Relaxed surfaces of ZnNi4Cu7 (P63)

Miller indices refer to the conventional cell with roughly a = 4.3 Å, c = 16.5 Å. A slab's termination, or an adsorbate's site, needn't be the most stable one. Unless it was free, the lattice is the bulk crystal's, which may come from another functional.

A (0001) slab (14 Cu, 8 Ni and 2 Zn atoms, net moment 1.3 μB), relaxed in RPBE with the first 12 atoms held:
24
Lattice="4.4464 0 0 -2.2232 3.8507 0 0 0 28.8852" pbc="T T F"
Cu 0.738 1.282 11.234
Cu -1.482 2.571 11.234
Cu 0.744 3.849 11.234
Cu 1.492 0.005 13.377
Cu 3.696 1.289 13.377
Cu 1.482 2.556 13.377
Zn 0 0 15.536
Ni 2.223 1.284 15.519
Cu 0 2.567 15.508
Ni 2.949 0.007 17.589
Ni 0.755 1.293 17.589
Ni 2.966 2.55 17.589
Zn 0 0 6.981
Cu 2.223 1.284 7.075
Ni 0 2.567 7.173
Ni 1.484 0.001 9.149
Ni 3.704 1.285 9.149
Ni 1.482 2.565 9.149
Cu 1.48 0 19.667
Cu -0.74 1.282 19.667
Cu 1.483 2.57 19.667
Cu 2.965 0 21.791
Cu 0.741 1.283 21.791
Cu -1.482 2.568 21.791

A (0001) slab with H added as an adsorbate (42 Cu, 1 H, 24 Ni and 6 Zn atoms), relaxed in RPBE with the first 54 atoms held:
73
Lattice="0 7.7015 0 -6.6697 3.8507 0 0 0 28.8852" pbc="T T F"
Cu -1.482 2.568 5.845
Cu -3.705 3.851 5.845
Cu -5.929 5.134 5.845
Cu -1.482 5.134 5.845
Cu -3.706 6.418 5.845
Cu -5.928 7.701 5.845
Cu -1.482 7.701 5.845
Cu -3.706 8.985 5.845
Cu -5.929 10.269 5.845
Cu -0.74 1.282 7.968
Cu -2.963 2.57 7.968
Cu -5.19 3.85 7.968
Cu -0.744 3.85 7.968
Cu -2.963 5.132 7.968
Cu -5.186 6.42 7.968
Cu -0.74 6.42 7.968
Cu -2.967 7.701 7.968
Cu -5.186 8.983 7.968
Ni -1.481 2.55 10.046
Ni -3.721 3.858 10.046
Ni -5.914 5.144 10.046
Ni -1.468 5.144 10.046
Ni -3.704 6.401 10.046
Ni -5.944 7.709 10.046
Ni -1.498 7.709 10.046
Ni -3.691 8.995 10.046
Ni -5.927 10.251 10.046
Zn 0 0 12.1
Ni -2.223 1.284 12.116
Cu -4.446 2.567 12.127
Cu 0 2.567 12.127
Zn -2.223 3.851 12.1
Ni -4.446 5.134 12.116
Ni 0 5.134 12.116
Cu -2.223 6.418 12.127
Zn -4.446 7.701 12.1
Cu -0.751 1.289 14.258
Cu -2.965 2.556 14.258
Cu -5.178 3.856 14.258
Cu -0.731 3.856 14.258
Cu -2.974 5.14 14.258
Cu -5.188 6.407 14.258
Cu -0.741 6.407 14.258
Cu -2.954 7.707 14.258
Cu -5.197 8.991 14.258
Cu -1.482 2.571 16.401
Cu -3.702 3.849 16.401
Cu -5.932 5.132 16.401
Cu -1.485 5.132 16.401
Cu -3.705 6.422 16.401
Cu -5.925 7.7 16.401
Cu -1.479 7.7 16.401
Cu -3.709 8.983 16.401
Cu -5.929 10.272 16.401
Ni -0.734 1.289 18.486
Ni -2.963 2.565 18.474
Ni -5.179 3.852 18.467
Ni -0.735 3.851 18.486
Ni -2.963 5.136 18.485
Ni -5.179 6.405 18.506
Ni -0.735 6.412 18.482
Ni -2.962 7.702 18.482
Ni -5.176 8.996 18.505
Ni -4.449 2.601 20.499
Ni -0.009 2.58 20.468
Ni -2.218 6.432 20.452
Cu -2.224 8.984 20.549
Cu -4.46 5.13 20.607
Cu -0.006 5.134 20.562
Zn -0.016 7.702 20.64
Zn -2.212 3.852 20.65
Zn -4.446 7.703 20.656
H -4.16 3.727 21.603

A (0001) slab with H added as an adsorbate (42 Cu, 1 H, 24 Ni and 6 Zn atoms), relaxed in RPBE with the first 54 atoms held:
73
Lattice="0 7.7015 0 -6.6697 3.8507 0 0 0 28.8852" pbc="T T F"
Zn 0 0 5.731
Zn -2.223 3.851 5.731
Zn -4.446 7.701 5.731
Cu -2.223 1.284 5.825
Cu -4.446 5.134 5.825
Cu 0 5.134 5.825
Ni -4.446 2.567 5.923
Ni 0 2.567 5.923
Ni -2.223 6.418 5.923
Ni -0.742 1.285 7.899
Ni -2.964 2.565 7.899
Ni -5.186 3.851 7.899
Ni -0.74 3.851 7.899
Ni -2.966 5.135 7.899
Ni -5.188 6.416 7.899
Ni -0.741 6.416 7.899
Ni -2.963 7.702 7.899
Ni -5.189 8.986 7.899
Cu -1.482 2.571 9.984
Cu -3.702 3.849 9.984
Cu -5.932 5.132 9.984
Cu -1.485 5.132 9.984
Cu -3.705 6.422 9.984
Cu -5.925 7.7 9.984
Cu -1.479 7.7 9.984
Cu -3.709 8.983 9.984
Cu -5.929 10.272 9.984
Cu -0.751 1.289 12.127
Cu -2.965 2.556 12.127
Cu -5.178 3.856 12.127
Cu -0.731 3.856 12.127
Cu -2.974 5.14 12.127
Cu -5.188 6.407 12.127
Cu -0.741 6.407 12.127
Cu -2.954 7.707 12.127
Cu -5.197 8.991 12.127
Zn 0 0 14.286
Ni -2.223 1.284 14.269
Cu -4.446 2.567 14.258
Cu 0 2.567 14.258
Zn -2.223 3.851 14.286
Ni -4.446 5.134 14.269
Ni 0 5.134 14.269
Cu -2.223 6.418 14.258
Zn -4.446 7.701 14.286
Ni -1.481 2.55 16.339
Ni -3.721 3.858 16.339
Ni -5.914 5.144 16.339
Ni -1.468 5.144 16.339
Ni -3.704 6.401 16.339
Ni -5.944 7.709 16.339
Ni -1.498 7.709 16.339
Ni -3.691 8.995 16.339
Ni -5.927 10.251 16.339
Cu -0.739 1.282 18.41
Cu -2.948 2.569 18.431
Cu -0.744 3.849 18.41
Cu -5.198 3.864 18.431
Cu -2.964 5.131 18.415
Cu -5.187 6.421 18.41
Cu -0.738 6.42 18.415
Cu -2.968 7.703 18.415
Cu -5.194 8.97 18.431
Cu -3.705 3.85 20.535
Cu -1.489 5.146 20.532
Cu -3.692 6.418 20.532
Cu -1.488 7.689 20.532
Cu -3.706 8.985 20.535
Cu -5.928 10.269 20.535
Cu -1.479 2.566 20.605
Cu -5.929 5.137 20.605
Cu -5.931 7.699 20.605
H 0 2.567 21.554

A (0001) slab with H added as an adsorbate (42 Cu, 1 H, 24 Ni and 6 Zn atoms), relaxed in RPBE with the first 54 atoms held:
73
Lattice="0 7.7015 0 -6.6697 3.8507 0 0 0 28.8852" pbc="T T F"
Zn 0 0 5.731
Zn -2.223 3.851 5.731
Zn -4.446 7.701 5.731
Cu -2.223 1.284 5.825
Cu -4.446 5.134 5.825
Cu 0 5.134 5.825
Ni -4.446 2.567 5.923
Ni 0 2.567 5.923
Ni -2.223 6.418 5.923
Ni -0.742 1.285 7.899
Ni -2.964 2.565 7.899
Ni -5.186 3.851 7.899
Ni -0.74 3.851 7.899
Ni -2.966 5.135 7.899
Ni -5.188 6.416 7.899
Ni -0.741 6.416 7.899
Ni -2.963 7.702 7.899
Ni -5.189 8.986 7.899
Cu -1.482 2.571 9.984
Cu -3.702 3.849 9.984
Cu -5.932 5.132 9.984
Cu -1.485 5.132 9.984
Cu -3.705 6.422 9.984
Cu -5.925 7.7 9.984
Cu -1.479 7.7 9.984
Cu -3.709 8.983 9.984
Cu -5.929 10.272 9.984
Cu -0.751 1.289 12.127
Cu -2.965 2.556 12.127
Cu -5.178 3.856 12.127
Cu -0.731 3.856 12.127
Cu -2.974 5.14 12.127
Cu -5.188 6.407 12.127
Cu -0.741 6.407 12.127
Cu -2.954 7.707 12.127
Cu -5.197 8.991 12.127
Zn 0 0 14.286
Ni -2.223 1.284 14.269
Cu -4.446 2.567 14.258
Cu 0 2.567 14.258
Zn -2.223 3.851 14.286
Ni -4.446 5.134 14.269
Ni 0 5.134 14.269
Cu -2.223 6.418 14.258
Zn -4.446 7.701 14.286
Ni -1.481 2.55 16.339
Ni -3.721 3.858 16.339
Ni -5.914 5.144 16.339
Ni -1.468 5.144 16.339
Ni -3.704 6.401 16.339
Ni -5.944 7.709 16.339
Ni -1.498 7.709 16.339
Ni -3.691 8.995 16.339
Ni -5.927 10.251 16.339
Cu -0.751 1.288 18.429
Cu -2.968 2.569 18.387
Cu -5.183 3.847 18.427
Cu -0.756 3.84 18.429
Cu -2.97 5.121 18.427
Cu -5.19 6.418 18.413
Cu -0.744 6.419 18.407
Cu -2.974 7.71 18.428
Cu -5.178 8.984 18.429
Cu -5.938 5.132 20.534
Cu -1.482 5.144 20.539
Cu -3.716 6.416 20.533
Cu -5.935 7.693 20.537
Cu -1.482 7.683 20.54
Cu -5.952 10.264 20.541
Cu -1.498 2.563 20.606
Cu -3.712 3.843 20.602
Cu -3.711 8.986 20.607
H -2.982 2.581 21.559
